Relaxed point defects in Hg2Nb2O7 (Fd-3m)

Each is one defect in a periodic cell, named by the atoms that it adds and removes. Nearby atoms may have rearranged, and its site needn't be the most stable one. Unless it was free, the lattice is the bulk crystal's, which may come from another functional.

One O vacancy (Hg16Nb16O55), relaxed in r2SCAN:
87
Lattice="0 10.4833 0 -10.4833 0 0 -10.4833 10.4833 10.4833" pbc="T T T"
Hg -5.235 0.002 0.002
Nb -7.864 2.62 0.002
Hg -2.623 2.614 0.002
Hg -10.481 5.249 0.002
Nb -5.24 5.243 0.002
Hg -7.87 7.86 0.002
O -6.552 3.931 0.73
O -1.31 9.173 0.68
O -11.145 1.314 1.314
O -7.169 1.317 1.317
O -3.9 1.28 1.28
O -9.166 3.314 1.317
O -3.938 4.548 1.317
O -5.935 6.545 1.317
O -1.959 6.548 1.314
O -9.204 6.583 1.28
O -3.935 8.524 1.314
O -9.169 9.822 1.314
O -11.794 3.931 1.958
O -6.552 9.173 1.958
Nb -10.481 2.62 2.62
Nb -2.623 5.243 2.62
Hg -10.481 7.86 2.614
Nb -5.24 7.86 2.62
Nb -7.864 10.485 2.62
Hg -2.623 10.486 2.614
Hg -5.307 2.686 2.686
Hg -7.797 5.176 2.686
O -3.938 6.545 3.314
O -9.166 11.801 3.314
O -13.834 3.931 3.931
O -9.753 3.931 3.931
O -11.794 5.905 3.931
O -6.552 7.132 3.931
O -11.794 9.173 3.931
O -8.526 9.173 3.931
O -4.578 9.173 3.931
O -6.552 11.213 3.931
O -11.794 12.441 3.931
O -9.166 6.545 4.548
O -14.421 11.801 4.548
Nb -10.481 5.243 5.243
Hg -5.307 5.176 5.176
Hg -13.107 7.86 5.249
Nb -7.864 7.86 5.243
Nb -15.724 10.485 5.243
Hg -10.481 10.486 5.249
Nb -13.106 13.103 5.243
Hg -7.797 13.169 5.176
O -6.552 9.173 5.905
O -11.794 14.415 5.905
O -11.145 6.548 6.548
O -7.169 6.545 6.545
O -9.169 8.524 6.548
O -14.419 9.822 6.548
O -16.418 11.801 6.545
O -12.443 11.798 6.548
O -14.421 13.798 6.545
O -9.166 15.032 6.545
O -14.384 6.583 6.583
O -9.204 11.763 6.583
O -17.035 14.415 7.132
O -11.794 9.173 7.183
Hg -15.718 7.86 7.86
Nb -10.485 7.864 7.864
Nb -13.103 10.482 7.864
Hg -7.87 10.486 7.86
Nb -15.724 13.103 7.86
Hg -10.481 13.097 7.86
Hg -13.107 15.732 7.86
Nb -7.864 15.726 7.86
O -14.419 11.798 8.524
O -9.169 17.031 8.524
O -17.035 9.173 9.173
O -13.784 9.173 9.173
O -9.804 9.173 9.173
O -11.794 11.163 9.173
O -17.035 12.441 9.173
O -19.009 14.415 9.173
O -15.062 14.415 9.173
O -11.794 14.415 9.173
O -17.035 16.388 9.173
O -11.794 17.666 9.173
O -19.652 11.798 9.822
O -14.419 17.031 9.822
Nb -10.485 10.482 10.482
Nb -13.103 18.347 10.482
